Orthorhombic BaCaAg4Ge2S8 from first principles

BaCaAg4Ge2S8 was built from SrAg2GeS4 (I222; itself a constructed crystal) by replacing 50% of the Sr by Ca in an ordered pattern, then replacing Sr by Ba.

Method
VASP relaxed the cell in HSE06, with PBE PAW potentials (S, Ca_sv, Ge_d, Ag, Ba_sv_GW), a 520 eV cutoff, Gaussian smearing of 0.02 eV, 25% exact exchange screened at 0.2 1/Å, and energies, forces and stresses corrected to twice the k-points along each axis by r2SCAN's change. A copy was also relaxed with r2SCAN (VASP) and the machine-learned potential PET-OMAD-S.

Computing times, on virtual CPUs of a shared Intel Xeon server
Method | k-points | One run
HSE06 (VASP) | 3×3×2 | 11 min on 16 CPUs
r2SCAN (VASP) | 4×4×3 | 6.9 min on 4 CPUs
MN15 (VASP) | 2×2×2 | 5.4 min on 16 CPUs
PET-OMAD-S | n/a | under 1 s on 1 CPU
One run is the wall time to compute the 16-atom cell from scratch, at fixed geometry with those k-points, plus any analysis of its bands, orbitals and charges, which differs between methods. Semilocal runs correct the energies, forces and stresses of HSE06 (VASP) for a coarse k-mesh, and a single run's time leaves them out.

The formation energy's elemental references include the S8 molecule. The HSE06 k-mesh is coarse, which can put its gap about 0.05 eV off.

Properties
Band gap (eV): HSE06 gives 1.46, r2SCAN gives 0.84
Formation energy (eV/atom): HSE06 gives −0.832, r2SCAN gives −0.879, PET-OMAD-S gives −0.753
Volume per atom (Å³): HSE06 gives 22.86, r2SCAN gives 22.67, PET-OMAD-S gives 21.77
Bulk modulus (GPa): PET-OMAD-S gives 47

In HSE06 the gap is direct; the valence edge is mainly S p and Ag d. MN15 typically makes a semiconductor's gap 1.1 eV too wide. The hybrid MN15 in the program VASP disagrees on the band gap, giving 3.15 eV. vdW-DF2 typically makes a semiconductor's gap 1.0 eV too narrow. VdW-DF2 in the program VASP disagrees on the band gap, giving 0.26 eV.

Stability
At 0 K, PET-OMAD-S finds no imaginary vibration in a supercell of 64 atoms.

Structure
Orthorhombic, P222 (No. 16), with a = 6.799 Å, b = 6.981 Å, c = 7.708 Å
S 4u (0.193, 0.690, 0.155), 4u (0.316, 0.179, 0.327)
Ge 1c (0, 1/2, 0), 1f (1/2, 0, 1/2)
Ca 1b (1/2, 0, 0)
Ba 1g (0, 1/2, 1/2)
Ag 2q (0, 0, 0.282), 2t (1/2, 1/2, 0.207)